Relaxed surfaces of Mg5Hf3 (P-6m2)

Miller indices refer to the conventional cell with roughly a = 3.2 Å, c = 20.7 Å. A slab's termination, or an adsorbate's site, needn't be the most stable one. Unless it was free, the lattice is the bulk crystal's, which may come from another functional.

A (0001) slab (3 Hf and 5 Mg atoms), relaxed in r2SCAN with the first 4 atoms held:
8
Lattice="3.189 0 0 -1.5945 2.7618 0 0 0 32.8735" pbc="T T F"
Mg 0 0 6.162
Mg 0 1.841 8.787
Mg 0 0 11.397
Hf 0 1.841 13.997
Hf 0 0 16.473
Hf 0 1.841 18.949
Mg 0 0 21.58
Mg 0 1.841 24.213

A (0001) slab with O added as an adsorbate (12 Hf, 20 Mg and 1 O atoms), relaxed in r2SCAN with the first 16 atoms held:
33
Lattice="6.3781 0 0 -3.189 5.5236 0 0 0 32.8735" pbc="T T F"
Mg 0 1.841 6.16
Mg 3.189 1.841 6.16
Mg -1.595 4.603 6.16
Mg 1.595 4.603 6.16
Mg 0 0 8.794
Mg 3.189 0 8.794
Mg -1.595 2.762 8.794
Mg 1.595 2.762 8.794
Hf 0 1.841 11.425
Hf 3.189 1.841 11.425
Hf -1.595 4.603 11.425
Hf 1.595 4.603 11.425
Hf 0 0 13.9
Hf 3.189 0 13.9
Hf -1.595 2.762 13.9
Hf 1.595 2.762 13.9
Hf 0 1.841 16.376
Hf 3.189 1.833 16.377
Hf -1.587 4.607 16.377
Hf 1.587 4.607 16.377
Mg 0 0.006 19
Mg 3.189 0 18.972
Mg -1.59 2.759 19
Mg 1.59 2.759 19
Mg 3.189 1.849 21.483
Mg -1.601 4.599 21.483
Mg 1.601 4.599 21.483
Mg 0 1.841 21.77
O 0 1.841 23.862
Mg 3.189 0 24.003
Mg 1.668 2.804 24.13
Mg 4.71 2.804 24.13
Mg 3.189 5.439 24.13

A (0001) slab with O added as an adsorbate (12 Hf, 20 Mg and 1 O atoms), relaxed in r2SCAN with the first 16 atoms held:
33
Lattice="6.3781 0 0 -3.189 5.5236 0 0 0 32.8735" pbc="T T F"
Mg 0 0 6.162
Mg 3.189 0 6.162
Mg -1.595 2.762 6.162
Mg 1.595 2.762 6.162
Mg 0 1.841 8.787
Mg 3.189 1.841 8.787
Mg -1.595 4.603 8.787
Mg 1.595 4.603 8.787
Mg 0 0 11.397
Mg 3.189 0 11.397
Mg -1.595 2.762 11.397
Mg 1.595 2.762 11.397
Hf 0 1.841 13.997
Hf 3.189 1.841 13.997
Hf -1.595 4.603 13.997
Hf 1.595 4.603 13.997
Hf 0 0 16.482
Hf -1.594 2.762 16.463
Hf 1.594 2.762 16.463
Hf 0 5.523 16.463
Hf 0 1.848 18.947
Hf 3.189 1.841 18.923
Hf -1.589 4.6 18.947
Hf 1.589 4.6 18.947
Mg -1.584 2.768 21.511
Mg 1.584 2.768 21.511
Mg 0 5.512 21.511
Mg 0 0 21.737
O 0 0 23.815
Mg 3.189 1.841 24.094
Mg 0 1.918 24.181
Mg -1.528 4.564 24.181
Mg 1.528 4.564 24.181
